Relaxed surfaces of KTeSbO6 (Imma)

Miller indices refer to the conventional cell with roughly a = 7.2 Å, b = 7.1 Å, c = 10.2 Å. A slab's termination, or an adsorbate's site, needn't be the most stable one. Unless it was free, the lattice is the bulk crystal's, which may come from another functional.

A (011) slab (8 K, 48 O, 8 Sb and 8 Te atoms), relaxed in r2SCAN with the first 30 atoms held:
72
Lattice="7.1814 0 0 -0.0741 12.3955 0 0 0 27.3661" pbc="T T F"
Te 1.794 3.089 11.777
Sb 5.385 3.089 11.777
Sb -0.02 6.188 11.777
Sb 1.757 9.287 11.777
Te 5.348 9.287 11.777
Sb 3.534 12.385 11.777
O 0.042 2.491 12.217
O 1.425 4.904 12.217
O 5.728 4.951 12.222
O 3.595 8.688 12.217
O 2.101 11.149 12.222
O 4.979 11.101 12.217
O 3.621 0.438 13.708
O 2.193 2.86 13.658
O 5.005 2.851 13.708
O -0.007 6.636 13.708
O 1.377 9.049 13.708
O 5.747 9.058 13.658
K 3.631 6.153 13.935
K 0.003 12.351 13.935
Te 3.602 2.053 14.716
Te -0.026 8.25 14.716
K 7.126 4.15 15.496
K 3.498 10.347 15.496
O 2.198 1.254 15.724
O 3.582 3.667 15.724
O 5.752 7.452 15.724
O -0.046 9.865 15.724
O 5.01 1.245 15.773
O 1.382 7.443 15.773
O 0.834 3.908 7.451
O 5.4 4.972 8.06
O 1.494 11.233 8.063
K 3.347 2.992 8.296
K 7.006 8.501 8.747
Te 3.074 10.563 8.694
Te 6.91 4.276 8.826
O 5.835 3.059 9.822
O 0.121 5.849 9.804
O 2.162 9.328 9.833
O 3.51 12.034 9.819
O 1.304 3.399 9.94
O 4.929 9.525 9.96
K 7.178 0.039 10.07
K 3.583 6.361 10.126
O 3.562 3.687 11.289
O -0.051 9.872 11.349
O 5.047 1.219 11.399
O 2.164 1.279 11.361
O 1.418 7.416 11.385
O 5.737 7.444 11.36
O 5.662 11.545 16.585
O 5.072 5.317 16.912
O 0.04 1.555 17.268
O 3.493 7.889 17.251
O 2.243 5.453 17.517
O 1.352 11.515 17.497
Te 5.46 0.77 17.617
Sb 1.892 1.01 17.599
Te 1.722 7.28 17.614
Sb 6.898 10.417 17.644
Sb 3.786 4.05 17.712
Sb 5.334 7.128 17.659
O 3.653 0.245 18.077
O 5.082 2.58 18.2
O 2.284 2.812 18.213
O 0.025 6.593 18.156
O 1.284 9.037 18.174
O 5.654 9.035 18.204
O 6.205 11.997 18.955
O 4.315 6.372 19.299
O 4.362 4.975 19.453

A (011) slab (8 K, 48 O, 8 Sb and 8 Te atoms), relaxed in r2SCAN with the first 18 atoms held:
72
Lattice="7.1814 0 0 -0.0741 12.3955 0 0 0 27.3168" pbc="T T F"
O 5.76 4.933 12.601
O 2.132 11.13 12.601
O 0.007 2.511 12.65
O 1.39 4.924 12.65
O 3.56 8.708 12.65
O 4.944 11.122 12.65
K 3.644 2.028 12.878
K 0.017 8.226 12.878
Te -0.013 4.125 13.658
Te 3.541 10.323 13.658
K 7.139 0.024 14.439
K 3.511 6.222 14.439
O 1.395 3.318 14.716
O 5.765 3.327 14.666
O -0.033 5.74 14.666
O 2.137 9.524 14.666
O 4.949 9.515 14.716
O 3.521 11.937 14.666
Te -0.071 12.389 7.876
O 0.013 1.666 8.672
K 3.652 3.143 8.664
O 5.681 11.524 8.674
O 1.372 11.561 8.74
O 5.026 5.366 8.881
O 2.967 7.368 8.947
O 2.266 6.078 8.959
K 0.002 8.006 9.065
O 1.421 3.401 10.185
O 4.902 9.451 10.181
O 2.103 9.54 10.264
O 3.49 11.968 10.282
O 5.71 3.279 10.385
O -0.015 5.813 10.416
Te 5.376 5.188 10.646
Sb 0.025 2.124 10.709
Sb 3.495 8.173 10.75
Te 1.759 11.335 10.72
Sb 5.29 11.294 10.703
Sb 1.808 5.271 10.78
O 1.451 0.782 11.048
O 5.836 0.751 11.014
O -0.023 10.705 11.026
O 3.604 4.558 11.166
O 5.008 7.007 11.19
O 2.099 7.058 11.498
O 1.429 7.391 15.819
O 5.701 7.441 16.127
O 7.105 9.89 16.15
O 2.15 1.271 16.269
O 4.947 1.302 16.303
O 3.551 3.743 16.291
Sb 1.719 9.177 16.536
Te 1.769 3.113 16.596
Sb 5.419 3.154 16.614
Sb 0.033 6.275 16.567
Sb 3.503 12.324 16.608
Te 5.333 9.26 16.67
O 3.543 8.635 16.901
O 4.999 11.169 16.931
O 0.037 2.48 17.035
O 1.424 4.908 17.053
O 5.807 4.997 17.136
O 2.106 11.047 17.132
K 3.525 6.442 18.252
O 0.561 7.08 18.37
O 1.262 8.37 18.358
O 5.683 9.082 18.436
O 3.589 0.387 18.645
O 2.156 2.887 18.577
O 5.028 2.924 18.642
K 7.057 11.305 18.653
Te 3.598 2.059 19.441

A (011) slab (4 K, 24 O, 4 Sb and 4 Te atoms), relaxed in r2SCAN with the first 14 atoms held:
36
Lattice="7.1442 0 0 -3.5721 6.23 0 0 0 25.8804" pbc="T T F"
Te 3.572 2.103 11.165
K 0 4.118 11.945
O 2.181 1.283 12.173
O 4.963 1.283 12.173
O 3.572 3.727 12.222
O 0 1.7 13.658
O -2.181 5.41 13.664
O 2.181 5.41 13.664
Sb 1.786 1.072 14.104
Sb 5.358 1.072 14.104
Te 3.572 4.187 14.104
O 3.572 0.444 14.549
O 2.181 2.964 14.544
O 4.963 2.964 14.544
O 3.572 3.898 7.581
O 0 3.149 7.661
O 2.098 1.517 7.813
O 5.046 1.517 7.813
Te 3.572 0.162 8.066
Sb -1.842 3.348 8.303
Sb 1.842 3.348 8.303
O -1.492 5.16 8.82
O 1.492 5.16 8.82
O 3.572 0.597 10.005
O 2.145 2.997 10.209
O 4.999 2.997 10.209
K 3.572 6.202 10.383
O 3.572 4.737 15.95
O 1.515 0.769 16.044
O 5.63 0.769 16.044
K 0 4.189 15.979
Te 0 0.232 17.075
K 3.572 2.567 17.591
O 0 1.764 18.031
O -2.782 5.215 18.367
O 2.782 5.215 18.367

A (001) slab (4 K, 24 O, 4 Sb and 4 Te atoms), relaxed in r2SCAN with the first 12 atoms held:
36
Lattice="7.1442 0 0 0 7.2053 0 0 0 25.2462" pbc="T T F"
Sb 1.786 1.801 11.034
Sb 5.358 1.801 11.034
O 0 1.801 11.804
O 2.181 0.348 12.323
O 4.963 0.348 12.323
O 2.181 3.255 12.323
O 4.963 3.255 12.323
K 0 5.404 12.384
O 3.572 5.404 12.863
Te 3.572 0 13.575
Te 3.572 3.603 13.575
O 3.572 1.801 14.288
O 0 1.801 7.936
Te 0 3.666 8.599
Te 0 7.142 8.599
O 0 5.404 9.618
O 1.465 0.328 9.736
O 5.679 0.328 9.736
O 1.465 3.275 9.736
O 5.679 3.275 9.736
K 3.572 5.404 10.178
O 3.572 1.801 10.333
K 0 1.801 14.883
O 2.209 3.901 14.875
O 4.935 3.901 14.875
O 2.209 6.907 14.875
O 4.935 6.907 14.875
O 0 5.404 14.993
Sb 1.655 5.404 16.055
Sb 5.489 5.404 16.055
O 3.572 5.404 16.879
K 3.572 1.801 16.965
O 0.74 3.951 17.192
O 6.404 3.951 17.192
O 0.74 6.857 17.192
O 6.404 6.857 17.192

A (013) slab (8 K, 48 O, 8 Sb and 8 Te atoms), relaxed in r2SCAN with the first 29 atoms held:
72
Lattice="7.1442 0 0 -3.5721 11.9435 0 0 0 27.241" pbc="T T F"
O 2.181 1.315 11.35
O 4.963 1.315 11.35
O 3.572 7.397 11.934
O -1.391 8.933 12.083
O 1.391 8.933 12.083
K 0 3.234 12.319
O 0 11.107 12.51
Te 3.572 1.097 12.631
Sb -1.786 7.069 12.631
Sb 1.786 7.069 12.631
O 3.572 3.031 12.753
K 3.572 10.903 12.943
O 2.181 5.205 13.18
O 4.963 5.205 13.18
O 0 6.741 13.328
O 2.181 0.879 13.913
O 4.963 0.879 13.913
Te 3.572 4.357 14.165
O -2.181 7.835 14.417
O 2.181 7.835 14.417
O 0 1.974 15.001
O 2.181 3.51 15.149
O 4.963 3.51 15.149
K 0 9.755 15.386
O 3.572 5.684 15.576
Sb 1.786 1.646 15.698
Sb 5.358 1.646 15.698
Te 3.572 7.618 15.698
O 3.572 9.551 15.819
O -2.867 11.603 7.978
O 2.867 11.603 7.978
Te 0 3.416 8.249
O -1.375 6.165 8.331
O 1.375 6.165 8.331
O 1.47 2.325 8.716
O 5.674 2.325 8.716
O 3.572 0.665 8.826
K 3.572 8.77 9.176
Te 0 6.411 9.539
Sb 1.757 0.527 9.576
Sb 5.387 0.527 9.576
K 3.572 4.943 9.721
O 0 8.396 9.663
O 0 4.331 9.871
O -1.454 10.605 10.138
O 1.454 10.605 10.138
O 0 0.517 10.45
O -1.384 6.304 10.898
O 1.384 6.304 10.898
Te 0 9.74 11.055
K 0 5.471 15.733
O -2.141 11.716 16.28
O 2.141 11.716 16.28
O 3.572 1.335 16.386
O 2.204 7.262 17.034
O 4.94 7.262 17.034
Te 3.572 10.966 17.318
O 1.505 2.438 17.518
O 5.64 2.438 17.518
K 3.572 4.331 17.78
O 0 8.448 17.896
O -2.164 10.001 18.305
O 2.164 10.001 18.305
O 0 4.574 18.39
K 0 11.753 18.494
O 0 0.334 18.608
Te 0 2.759 18.65
Sb -1.77 8.157 18.711
Sb 1.77 8.157 18.711
O 3.572 7.721 19.494
O -0.711 7.856 20.468
O 0.711 7.856 20.468

A (211) slab (8 K, 48 O, 8 Sb and 8 Te atoms), relaxed in r2SCAN with the first 29 atoms held:
72
Lattice="7.1814 0 0 3.5798 11.9346 0 0 0 27.1408" pbc="T T F"
O 1.727 0.381 11.389
Sb 3.53 4.368 11.498
Te 7.12 4.368 11.498
Sb 5.32 10.336 11.498
O 5.333 8.356 11.607
K 5.27 0.522 11.903
O 6.721 6.183 12.047
O 3.91 6.23 12.064
O 1.692 4.699 12.163
O 3.875 10.548 12.838
O 6.753 10.562 12.793
Te 5.313 7.086 13.024
O 6.751 3.623 13.21
O 3.873 3.609 13.255
O 8.934 9.472 13.885
O 6.716 7.941 13.984
O 3.905 7.988 14.001
K 1.776 1.715 14.145
O 5.293 5.815 14.441
Sb 5.306 3.835 14.55
Te 3.506 9.803 14.55
Sb 7.096 9.803 14.55
O 5.32 1.856 14.66
K 8.837 5.956 14.956
O 10.288 11.617 15.1
O 7.476 11.664 15.117
O 5.258 10.133 15.216
O 6.74 4.061 15.846
O 3.862 4.048 15.891
K 5.462 8.162 6.672
O 8.82 5.627 6.928
O 3.285 9.658 6.966
O 5.566 10.753 7.618
O 7.691 9.14 7.752
Sb 3.666 10.812 8.329
O 1.821 2.899 8.409
Sb 1.76 4.821 8.541
Te 7.236 10.705 8.518
K 5.355 2.383 8.717
O 8.98 11.493 8.71
O 0.396 0.768 8.85
O 3.244 0.694 8.997
O 7.46 5.145 9.721
O 3.234 5.171 9.682
Te 1.792 1.595 9.896
O 3.968 10.077 10.076
O 6.904 10.154 10.26
O 3.179 2.548 10.797
O 7.531 2.587 10.768
O 5.372 4.006 10.822
K 8.879 8.09 11.599
Te 5.283 0.55 16.14
O 3.185 9.071 16.224
O 7.463 8.966 16.275
O 1.701 3.192 16.686
O 3.808 1.45 17.024
O 6.725 1.418 17.071
O 2.226 7.014 17.326
K 5.138 7.216 17.372
O 8.859 11.126 17.475
Te 3.409 3.271 17.596
Sb 7.105 3.325 17.592
Sb 8.912 9.043 17.591
O 7.272 5.262 18.18
O 5.234 3.408 18.315
K 4.495 11.393 18.382
O 3.024 4.846 18.535
O 7.628 8.011 18.793
Te 8.691 6.296 18.922
O 3.034 9.202 18.934
O 2.254 2.155 18.983
O 1.032 2.796 19.276
